Relaxed structures: CoAl(110) on Al-ended LiAlO2(101) (γ-LiAlO2 structure)

The metal film is strained to fit the substrate, and the learned potential PET-MAD placed it. DFT then relaxed the substrate's upper half and the film's two nearest planes, with the rest of the film rigid.

The substrate's slab alone (36 Al, 36 Li and 72 O atoms), relaxed in r2SCAN+rVV10:
144
Lattice="8.0807 -5.1427 0 8.0807 10.2854 0 0 0 30.3184" pbc="T T F"
Li 9.584 -2.562 5.5
Li 9.584 2.581 5.5
Li 9.584 7.723 5.5
O 8.494 -3.87 6.081
O 8.495 1.273 6.081
O 8.494 6.416 6.081
Li 8.352 -0.589 6.254
Li 8.352 4.554 6.254
Li 8.352 9.696 6.254
O 2.056 -1.148 6.477
O 10.137 -1.148 6.477
O 10.137 3.995 6.477
Li 2.047 0.66 6.793
Li 10.128 0.66 6.793
Li 10.128 5.803 6.793
Li 5.678 -0.898 7.146
Li 5.678 4.245 7.146
Li 13.758 4.245 7.146
O 5.776 1.044 7.212
O 5.776 6.187 7.212
O 13.856 6.187 7.212
Al 7.399 -3.447 7.369
Al 7.399 1.695 7.369
Al 7.399 6.838 7.369
O 7.33 -1.665 7.586
O 7.33 3.477 7.586
O 7.33 8.62 7.586
Al 2.741 -1.69 7.975
O 3.009 1.705 7.983
O 11.09 1.705 7.983
Al 2.741 3.452 7.975
Al 10.822 3.452 7.975
O 11.09 6.848 7.983
O 4.24 -0.852 8.418
Al 4.511 0.915 8.41
Al 12.592 0.915 8.41
O 4.24 4.291 8.418
O 12.321 4.291 8.418
Al 12.592 6.058 8.41
O 8.052 -4.273 8.824
O 8.052 0.87 8.824
O 8.052 6.012 8.824
Al 8.032 -0.891 9.026
Al 8.032 4.252 9.026
Al 8.032 9.395 9.026
O 9.645 -1.52 9.306
O 9.645 3.623 9.306
O 9.645 8.765 9.306
Li 1.597 1.633 9.478
Li 9.677 1.633 9.478
Li 9.677 6.775 9.478
Li 5.18 -1.602 9.969
O 5.033 1.492 9.987
O 13.114 1.492 9.987
Li 5.18 3.541 9.969
Li 13.261 3.541 9.969
O 13.114 6.635 9.987
Li 6.842 -4.16 10.406
O 6.989 -1.081 10.438
Li 6.842 0.983 10.406
O 6.989 4.062 10.438
O 15.07 4.062 10.438
Li 6.842 6.126 10.406
Li 2.348 -0.959 10.96
Li 10.429 -0.959 10.96
Li 10.429 4.184 10.96
O 2.381 1.067 11.124
O 10.461 1.067 11.124
O 10.461 6.21 11.124
Al 4.003 1.671 11.402
Al 12.084 1.671 11.402
Al 12.084 6.813 11.402
O 3.99 -1.72 11.627
O 3.991 3.423 11.627
O 12.072 3.423 11.627
O 7.775 -3.423 11.933
O 7.775 1.72 11.932
O 7.775 6.862 11.933
Al 7.569 -1.668 11.978
Al 7.569 3.474 11.978
Al 7.569 8.617 11.979
O 9.054 -0.861 12.438
Al 1.169 0.894 12.403
Al 9.25 0.894 12.403
O 9.054 4.282 12.438
Al 9.25 6.037 12.403
O 9.054 9.424 12.438
O 4.701 0.85 12.793
O 12.781 0.849 12.793
O 12.782 5.992 12.793
Al 4.705 -0.908 13.012
Al 4.706 4.234 13.012
Al 12.786 4.234 13.011
O 6.343 -1.496 13.232
O 6.344 3.647 13.233
O 14.423 3.645 13.232
Li 6.368 -3.509 13.308
Li 6.368 1.633 13.309
Li 6.367 6.775 13.308
Li 10.038 -1.655 13.903
Li 10.038 3.486 13.903
Li 10.037 8.63 13.903
O 1.732 1.48 13.964
O 9.812 1.479 13.964
O 9.811 6.623 13.964
Li 3.501 0.973 14.426
Li 11.58 0.971 14.426
Li 11.579 6.114 14.428
O 3.713 -1.075 14.467
O 3.715 4.067 14.466
O 11.794 4.067 14.465
Li 7.178 -1.142 14.927
Li 7.181 4.011 14.927
Li 15.253 3.989 14.932
O 7.157 -3.947 14.967
O 7.159 1.182 14.967
O 7.159 6.329 14.971
Al 8.788 -3.449 15.4
Al 8.786 1.69 15.401
Al 8.789 6.833 15.402
O 8.858 -1.7 15.573
O 8.856 3.439 15.575
O 8.855 8.582 15.576
O 4.498 1.724 15.889
O 12.577 1.724 15.886
O 12.575 6.866 15.889
Al 5.865 0.763 15.993
Al 5.862 5.908 15.994
Al 13.946 5.909 15.99
Al 4.281 -1.696 16.065
Al 4.283 3.448 16.063
Al 12.362 3.448 16.062
O 5.838 -0.897 16.301
O 5.838 4.25 16.3
O 13.921 4.246 16.296
Al 1.641 -0.749 16.73
Al 9.724 -0.749 16.73
Al 9.725 4.392 16.73
O 1.095 0.835 16.831
O 9.173 0.833 16.831
O 9.177 5.973 16.827
O 3.117 -1.311 17.261
O 3.119 3.833 17.259
O 11.2 3.831 17.26

The substrate's slab alone (36 Al, 36 Li and 72 O atoms), relaxed in r2SCAN+rVV10:
144
Lattice="8.0807 -5.1427 0 8.0807 10.2854 0 0 0 30.3184" pbc="T T F"
Li 9.584 -2.562 5.5
Li 9.584 2.581 5.5
Li 9.584 7.723 5.5
O 8.494 -3.87 6.081
O 8.495 1.273 6.081
O 8.494 6.416 6.081
Li 8.352 -0.589 6.254
Li 8.352 4.554 6.254
Li 8.352 9.696 6.254
O 2.056 -1.148 6.477
O 10.137 -1.148 6.477
O 10.137 3.995 6.477
Li 2.047 0.66 6.793
Li 10.128 0.66 6.793
Li 10.128 5.803 6.793
Li 5.678 -0.898 7.146
Li 5.678 4.245 7.146
Li 13.758 4.245 7.146
O 5.776 1.044 7.212
O 5.776 6.187 7.212
O 13.856 6.187 7.212
Al 7.399 -3.447 7.369
Al 7.399 1.695 7.369
Al 7.399 6.838 7.369
O 7.33 -1.665 7.586
O 7.33 3.477 7.586
O 7.33 8.62 7.586
Al 2.741 -1.69 7.975
O 3.009 1.705 7.983
O 11.09 1.705 7.983
Al 2.741 3.452 7.975
Al 10.822 3.452 7.975
O 11.09 6.848 7.983
O 4.24 -0.852 8.418
Al 4.511 0.915 8.41
Al 12.592 0.915 8.41
O 4.24 4.291 8.418
O 12.321 4.291 8.418
Al 12.592 6.058 8.41
O 8.052 -4.273 8.824
O 8.052 0.87 8.824
O 8.052 6.012 8.824
Al 8.032 -0.891 9.026
Al 8.032 4.252 9.026
Al 8.032 9.395 9.026
O 9.645 -1.52 9.306
O 9.645 3.623 9.306
O 9.645 8.765 9.306
Li 1.597 1.633 9.478
Li 9.677 1.633 9.478
Li 9.677 6.775 9.478
Li 5.18 -1.602 9.969
O 5.033 1.492 9.987
O 13.114 1.492 9.987
Li 5.18 3.541 9.969
Li 13.261 3.541 9.969
O 13.114 6.635 9.987
Li 6.842 -4.16 10.406
O 6.989 -1.081 10.438
Li 6.842 0.983 10.406
O 6.989 4.062 10.438
O 15.07 4.062 10.438
Li 6.842 6.126 10.406
Li 2.348 -0.959 10.96
Li 10.429 -0.959 10.96
Li 10.429 4.184 10.96
O 2.381 1.067 11.124
O 10.461 1.067 11.124
O 10.461 6.21 11.124
Al 4.003 1.671 11.402
Al 12.084 1.671 11.402
Al 12.084 6.813 11.402
O 3.99 -1.72 11.621
O 3.99 3.423 11.621
O 12.07 3.423 11.621
O 7.775 -3.423 11.936
O 7.775 1.719 11.936
O 7.775 6.862 11.936
Al 7.569 -1.664 11.98
Al 7.569 3.478 11.98
Al 7.569 8.621 11.98
O 9.059 -0.864 12.426
Al 1.17 0.89 12.404
Al 9.25 0.89 12.404
O 9.059 4.278 12.426
Al 9.25 6.033 12.404
O 9.059 9.421 12.426
O 4.696 0.849 12.797
O 12.777 0.849 12.797
O 12.777 5.991 12.797
Al 4.698 -0.911 13.009
Al 4.698 4.231 13.009
Al 12.779 4.231 13.009
O 6.336 -1.492 13.226
O 6.336 3.651 13.226
O 14.417 3.651 13.226
Li 6.371 -3.526 13.283
Li 6.371 1.617 13.283
Li 6.371 6.76 13.283
Li 10.017 -1.641 13.913
Li 10.017 3.502 13.913
Li 10.017 8.645 13.913
O 1.721 1.462 13.975
O 9.802 1.462 13.975
O 9.802 6.604 13.975
Li 3.493 0.965 14.426
Li 11.574 0.965 14.426
Li 11.574 6.108 14.426
O 3.705 -1.086 14.46
O 3.705 4.057 14.46
O 11.786 4.057 14.46
O 7.117 -3.696 15.026
Li 7.044 -1.596 15.017
O 7.117 1.446 15.026
Li 7.044 3.547 15.017
O 7.117 6.589 15.026
Li 7.044 8.689 15.017
Al 8.812 -3.441 15.426
Al 8.812 1.701 15.426
Al 8.812 6.844 15.426
O 8.882 -1.691 15.581
O 8.882 3.452 15.581
O 8.882 8.595 15.581
O 4.474 1.71 15.897
O 12.555 1.71 15.897
O 12.555 6.853 15.897
Al 5.866 0.767 15.96
Al 5.866 5.91 15.96
Al 13.947 5.91 15.96
Al 4.266 -1.702 16.061
Al 4.266 3.441 16.061
Al 12.347 3.441 16.061
O 5.831 -0.893 16.266
O 5.831 4.25 16.266
O 13.912 4.25 16.266
Al 1.644 -0.741 16.745
Al 9.725 -0.741 16.745
Al 9.725 4.402 16.745
O 1.068 0.83 16.853
O 9.148 0.831 16.853
O 9.148 5.973 16.853
O 3.125 -1.293 17.269
O 3.125 3.85 17.269
O 11.206 3.85 17.269

The strained film alone (44 Al and 44 Co atoms), relaxed in r2SCAN+rVV10:
88
Lattice="8.0807 -5.1427 0 8.0807 10.2854 0 0 0 30.3184" pbc="T T F"
Al 8.913 -1.908 19.395
Al 3.771 -1.44 19.395
Al 7.444 0.43 19.395
Al 2.302 0.897 19.395
Al 11.117 2.3 19.395
Al 5.975 2.767 19.395
Al 14.79 4.17 19.395
Al 9.648 4.637 19.395
Al 4.505 5.105 19.395
Al 13.321 6.507 19.395
Al 8.178 6.975 19.395
Co 7.813 -4.013 19.561
Co 6.344 -1.675 19.561
Co 10.017 0.195 19.561
Co 4.875 0.662 19.561
Co 13.69 2.065 19.561
Co 8.548 2.532 19.561
Co 3.405 3 19.561
Co 12.221 4.402 19.561
Co 7.079 4.87 19.561
Co 10.752 6.74 19.561
Co 9.282 9.078 19.561
Co 9.647 -3.08 21.49
Al 7.074 -2.846 21.467
Co 4.504 -2.613 21.49
Al 10.747 -0.976 21.467
Co 8.178 -0.743 21.49
Al 5.605 -0.508 21.467
Co 3.035 -0.275 21.49
Al 0.463 -0.041 21.467
Co 11.851 1.128 21.49
Al 9.278 1.362 21.467
Co 6.708 1.595 21.49
Al 4.136 1.829 21.467
Al 12.951 3.232 21.467
Co 10.381 3.465 21.49
Al 7.809 3.7 21.467
Co 5.239 3.933 21.49
Co 14.055 5.335 21.49
Al 11.482 5.57 21.467
Co 8.912 5.803 21.49
Al 6.339 6.037 21.467
Al 10.012 7.907 21.467
Co 7.443 8.14 21.49
Co 7.811 -4.015 23.46
Al 8.913 -1.911 23.46
Co 6.341 -1.677 23.46
Al 3.77 -1.443 23.46
Co 10.015 0.193 23.46
Al 7.443 0.427 23.46
Co 4.872 0.661 23.46
Al 2.301 0.894 23.46
Co 13.688 2.063 23.46
Al 11.117 2.297 23.46
Co 8.545 2.531 23.46
Al 5.974 2.764 23.46
Co 3.403 2.998 23.46
Al 14.79 4.167 23.46
Co 12.218 4.401 23.46
Al 9.647 4.635 23.46
Co 7.076 4.868 23.46
Al 4.505 5.102 23.46
Al 13.32 6.505 23.46
Co 10.749 6.738 23.46
Al 8.178 6.972 23.46
Co 9.28 9.076 23.46
Co 9.647 -3.08 25.453
Al 7.076 -2.846 25.453
Co 4.505 -2.612 25.453
Al 10.749 -0.976 25.453
Co 8.178 -0.742 25.453
Al 5.607 -0.508 25.453
Co 3.036 -0.275 25.453
Al 0.465 -0.041 25.453
Co 11.851 1.128 25.453
Al 9.28 1.362 25.453
Co 6.709 1.596 25.453
Al 4.138 1.829 25.453
Al 12.953 3.232 25.453
Co 10.382 3.466 25.453
Al 7.811 3.699 25.453
Co 5.24 3.933 25.453
Co 14.055 5.336 25.453
Al 11.484 5.569 25.453
Co 8.913 5.803 25.453
Al 6.341 6.037 25.453
Al 10.015 7.907 25.453
Co 7.443 8.141 25.453
